Relaxed structures from a DFT study of these cases:
- trichloro(cyclopentadienyl)hafnium adsorbed on a full inhibitor layer of acetic acid (bound by AcOH → C2H3O2* + ½ H2; 7.4 per nm²) on bare W(110)
- the reaction HfCpCl3 → Hf(C5H5)Cl2* + Cl* (HfCpCl3 = trichloro(cyclopentadienyl)hafnium) at a full inhibitor layer of acetic acid (bound by AcOH → C2H3O2* + ½ H2; 7.4 per nm²) on bare W(110)
- the reaction [C2H3O2]* + HfCpCl3 → Cl* + [C2H3O2]Hf(C5H5)Cl2* (HfCpCl3 = trichloro(cyclopentadienyl)hafnium) at a full inhibitor layer of acetic acid (bound by AcOH → C2H3O2* + ½ H2; 7.4 per nm²) on bare W(110)
- the reaction HfCpCl3 → C5H4Cl3Hf* + H* (by C-H scission; HfCpCl3 = trichloro(cyclopentadienyl)hafnium) at a full inhibitor layer of acetic acid (bound by AcOH → C2H3O2* + ½ H2; 7.4 per nm²) on bare W(110)
- trichloro(cyclopentadienyl)hafnium adsorbed on a full inhibitor layer of acetic acid (bound by AcOH → C2H3O2* + ½ H2; 7.4 per nm²), less one molecule per cell, on bare W(110)
- the reaction [C2H3O2]* + HfCpCl3 → Cl* + [C2H3O2]Hf(C5H5)Cl2* (HfCpCl3 = trichloro(cyclopentadienyl)hafnium) at a full inhibitor layer of acetic acid (bound by AcOH → C2H3O2* + ½ H2; 7.4 per nm²), less one molecule per cell, on bare W(110)
- the reaction HfCpCl3 → Hf(C5H5)Cl2* + Cl* (HfCpCl3 = trichloro(cyclopentadienyl)hafnium) at a full inhibitor layer of acetic acid (bound by AcOH → C2H3O2* + ½ H2; 7.4 per nm²), less one molecule per cell, on bare W(110)
- the reaction HfCpCl3 → C5H4Cl3Hf* + H* (by C-H scission; HfCpCl3 = trichloro(cyclopentadienyl)hafnium) at a full inhibitor layer of acetic acid (bound by AcOH → C2H3O2* + ½ H2; 7.4 per nm²), less one molecule per cell, on bare W(110)

They can include metastable forms and reference structures, such as a clean host or a free molecule. Learned potentials proposed many of the starting structures, and made any amorphous part.

A slab (C25Cl3H35HfO20W84), relaxed in r2SCAN+rVV10 with the first 42 atoms held:
168
Lattice="12.9382 0 0 -5.9863 11.47 0 0 0 30" pbc="T T F"
W 3.862 0.273 6
W 11.586 0.819 6
W 6.373 1.365 6
W 1.159 1.912 6
W 8.883 2.458 6
W 3.669 3.004 6
W -1.545 3.55 6
W 6.179 4.096 6
W 0.965 4.643 6
W 8.69 5.189 6
W 3.476 5.735 6
W -1.738 6.281 6
W 5.986 6.827 6
W 0.772 7.374 6
W 8.497 7.92 6
W 3.283 8.466 6
W -1.931 9.012 6
W 5.793 9.558 6
W 0.579 10.104 6
W -4.635 10.651 6
W 3.09 11.197 6
W 0 0 8.235
W 7.724 0.546 8.235
W 2.51 1.092 8.235
W 10.235 1.639 8.235
W 5.021 2.185 8.235
W -0.193 2.731 8.235
W 7.531 3.277 8.235
W 2.317 3.823 8.235
W 10.042 4.37 8.235
W 4.828 4.916 8.235
W -0.386 5.462 8.235
W 7.338 6.008 8.235
W 2.124 6.554 8.235
W -3.09 7.101 8.235
W 4.635 7.647 8.235
W -0.579 8.193 8.235
W 7.145 8.739 8.235
W 1.931 9.285 8.235
W -3.283 9.832 8.235
W 4.441 10.378 8.235
W -0.772 10.924 8.235
W 3.858 0.273 10.469
W 11.591 0.816 10.469
W 6.375 1.364 10.484
W 1.156 1.919 10.472
W 8.887 2.456 10.465
W 3.671 3.005 10.459
W -1.552 3.548 10.465
W 6.179 4.088 10.467
W 0.967 4.639 10.467
W 8.683 5.19 10.461
W 3.477 5.735 10.468
W -1.736 6.284 10.463
W 5.973 6.812 10.451
W 0.771 7.37 10.48
W 8.495 7.923 10.458
W 3.278 8.465 10.464
W -1.929 9.014 10.455
W 5.798 9.561 10.463
W 0.578 10.108 10.465
W -4.62 10.67 10.455
W 3.093 11.193 10.458
W 7.154 8.749 12.536
W 7.735 0.533 12.686
W 2.528 1.079 12.679
W 10.218 1.645 12.673
W 5.013 2.199 12.687
W -0.18 2.724 12.678
W 7.512 3.292 12.67
W 2.316 3.837 12.687
W 10.036 4.361 12.666
W 4.811 4.935 12.68
W -0.414 5.468 12.665
W 7.346 6.012 12.657
W 2.116 6.551 12.674
W -3.109 7.114 12.658
W 4.677 7.652 12.664
W -0.591 8.19 12.683
W 1.958 9.268 12.666
W -3.294 9.83 12.687
W 4.45 10.367 12.685
W -0.757 10.901 12.662
W 6.943 11.469 12.682
O 10.241 1.898 14.746
O 7.303 3.222 14.743
O 2.105 3.706 14.749
O 9.993 4.116 14.746
O 4.886 5.224 14.749
O -0.47 5.678 14.736
O -3.298 7.005 14.74
O 1.972 9.033 14.736
O -0.555 10.964 14.723
O 7.496 0.335 14.771
O 2.515 0.823 14.753
O 5.237 2.382 14.771
O 0.043 2.855 14.757
O 7.533 6.287 14.759
O 2.141 6.81 14.768
O 4.794 7.455 14.766
O -0.663 7.9 14.768
O -3.294 10.069 14.765
O 4.624 10.509 14.752
O 6.72 11.268 14.775
C 10.1 3.005 15.341
C 8.574 6.708 15.346
C -0.649 6.774 15.344
C 0.496 11.307 15.342
C 6.256 2.854 15.352
C 1.084 3.267 15.352
C 4.883 6.336 15.353
C 2.1 7.936 15.35
C 5.65 10.919 15.364
C -3.363 11.185 15.358
C 6.265 2.983 16.844
C 10.076 2.998 16.835
C 1.099 3.233 16.846
C 5.01 6.305 16.844
C -0.861 6.694 16.825
C 8.512 6.924 16.828
C 2.22 8.001 16.841
C 0.497 11.094 16.821
C 5.616 10.964 16.859
C -3.341 11.2 16.853
H -1.664 5.979 17.013
H 0.124 10.089 17.018
H 6.645 3.971 17.106
H 5.993 5.913 17.098
H 7.654 7.557 17.061
H 3.04 8.674 17.095
H 12.023 0.435 17.215
H 3.134 0.636 17.21
H 9.629 2.073 17.203
H 0.797 2.244 17.194
H 11.103 3.049 17.207
H 2.091 3.475 17.223
H 9.525 3.865 17.196
H 0.375 3.953 17.232
H -3.517 7.401 17.182
H -1.12 7.669 17.235
H -2.835 10.313 17.231
H 4.595 10.856 17.218
H -4.37 11.202 17.222
H 1.491 11.223 17.24
H 5.786 0.317 17.295
H 6.95 2.244 17.267
H 5.268 2.843 17.256
H 4.266 5.625 17.262
H 8.368 5.972 17.346
H 0.04 6.317 17.31
H 2.392 7.016 17.265
H 4.901 7.298 17.27
H 1.312 8.426 17.266
H 6.227 10.152 17.263
H 8.076 3.502 19.089
H 10.469 4.703 19.343
Cl 8.927 0.427 19.677
Cl -0.687 2.081 19.907
C 8.582 3.728 20.015
C 9.839 4.358 20.149
Hf 10.134 2.016 20.912
C 8.12 3.391 21.313
H 7.201 2.872 21.541
C 10.159 4.409 21.53
H -1.87 4.805 21.955
C 9.09 3.821 22.249
Cl 10.513 0.967 22.966
H 9.043 3.687 23.317

A slab (C20H30O20W84), relaxed in r2SCAN+rVV10 with the first 42 atoms held:
154
Lattice="12.9382 0 0 -5.9863 11.47 0 0 0 25" pbc="T T F"
W 3.862 0.273 6
W 11.586 0.819 6
W 6.373 1.365 6
W 1.159 1.912 6
W 8.883 2.458 6
W 3.669 3.004 6
W -1.545 3.55 6
W 6.179 4.096 6
W 0.965 4.643 6
W 8.69 5.189 6
W 3.476 5.735 6
W -1.738 6.281 6
W 5.986 6.827 6
W 0.772 7.374 6
W 8.497 7.92 6
W 3.283 8.466 6
W -1.931 9.012 6
W 5.793 9.558 6
W 0.579 10.104 6
W -4.635 10.651 6
W 3.09 11.197 6
W 0 0 8.235
W 7.724 0.546 8.235
W 2.51 1.092 8.235
W 10.235 1.639 8.235
W 5.021 2.185 8.235
W -0.193 2.731 8.235
W 7.531 3.277 8.235
W 2.317 3.823 8.235
W 10.042 4.37 8.235
W 4.828 4.916 8.235
W -0.386 5.462 8.235
W 7.338 6.008 8.235
W 2.124 6.554 8.235
W -3.09 7.101 8.235
W 4.635 7.647 8.235
W -0.579 8.193 8.235
W 7.145 8.739 8.235
W 1.931 9.285 8.235
W -3.283 9.832 8.235
W 4.441 10.378 8.235
W -0.772 10.924 8.235
W 3.858 0.273 10.469
W 11.591 0.816 10.47
W 6.375 1.364 10.484
W 1.156 1.919 10.472
W 8.887 2.456 10.467
W 3.67 3.005 10.458
W -1.552 3.548 10.467
W 6.18 4.088 10.467
W 0.967 4.639 10.467
W 8.684 5.19 10.462
W 3.477 5.734 10.467
W -1.736 6.284 10.463
W 5.973 6.812 10.45
W 0.771 7.37 10.479
W 8.495 7.923 10.458
W 3.278 8.465 10.464
W -1.928 9.014 10.454
W 5.798 9.562 10.463
W 0.578 10.109 10.465
W -4.62 10.671 10.454
W 3.093 11.193 10.458
W 7.154 8.75 12.537
W 12.93 -0.001 12.68
W 7.736 0.534 12.686
W 2.528 1.079 12.678
W 10.219 1.646 12.676
W 5.012 2.199 12.686
W -0.18 2.725 12.679
W 7.511 3.292 12.671
W 2.316 3.837 12.687
W 10.036 4.36 12.67
W 4.811 4.935 12.679
W -0.414 5.468 12.666
W 7.346 6.012 12.656
W 2.116 6.55 12.672
W -3.109 7.114 12.657
W 4.677 7.653 12.663
W -0.592 8.191 12.682
W 1.957 9.267 12.665
W -3.293 9.83 12.686
W 4.45 10.368 12.684
W -0.756 10.901 12.663
O 7.3 3.225 14.744
O 4.884 5.226 14.749
O -0.47 5.679 14.738
O -3.298 7.007 14.738
O 1.97 9.031 14.738
O -0.553 10.966 14.728
O 7.499 0.336 14.774
O 2.517 0.824 14.755
O 10.238 1.899 14.753
O 5.234 2.385 14.771
O 0.043 2.854 14.762
O 2.104 3.709 14.751
O 9.991 4.117 14.754
O 7.531 6.294 14.757
O 2.141 6.808 14.767
O 4.795 7.457 14.766
O -0.663 7.902 14.767
O -3.293 10.069 14.765
O 4.626 10.506 14.754
O 6.724 11.263 14.777
C 10.095 3.006 15.35
C 8.572 6.714 15.343
C -0.65 6.775 15.344
C 2.099 7.933 15.349
C 0.499 11.31 15.344
C 6.252 2.859 15.353
C 1.084 3.269 15.353
C 4.883 6.338 15.352
C 5.654 10.913 15.362
C -3.359 11.185 15.357
C 6.256 2.992 16.844
C 10.072 2.992 16.845
C 1.101 3.239 16.849
C 5.01 6.307 16.843
C -0.862 6.699 16.825
C 8.509 6.936 16.824
C 2.218 7.995 16.84
C 0.498 11.098 16.825
C 5.623 10.953 16.859
C -3.331 11.197 16.853
H -1.664 5.985 17.02
H 0.127 10.093 17.022
H 6.635 3.977 17.111
H 5.994 5.916 17.096
H 7.65 7.569 17.053
H 3.042 8.665 17.093
H 12.034 0.424 17.21
H 3.14 0.635 17.209
H 9.626 2.065 17.204
H 0.801 2.249 17.196
H 11.102 3.043 17.211
H 2.094 3.48 17.221
H 9.524 3.853 17.225
H 0.379 3.964 17.23
H -3.52 7.414 17.177
H -1.12 7.674 17.233
H -2.82 10.313 17.228
H 4.601 10.845 17.215
H -4.361 11.193 17.222
H 1.495 11.226 17.242
H 5.788 0.323 17.296
H 6.944 2.259 17.271
H 5.258 2.848 17.252
H 4.268 5.626 17.263
H 8.366 5.985 17.344
H 0.04 6.322 17.311
H 2.389 7.01 17.263
H 4.901 7.3 17.269
H 1.311 8.422 17.265
H 6.232 10.137 17.259
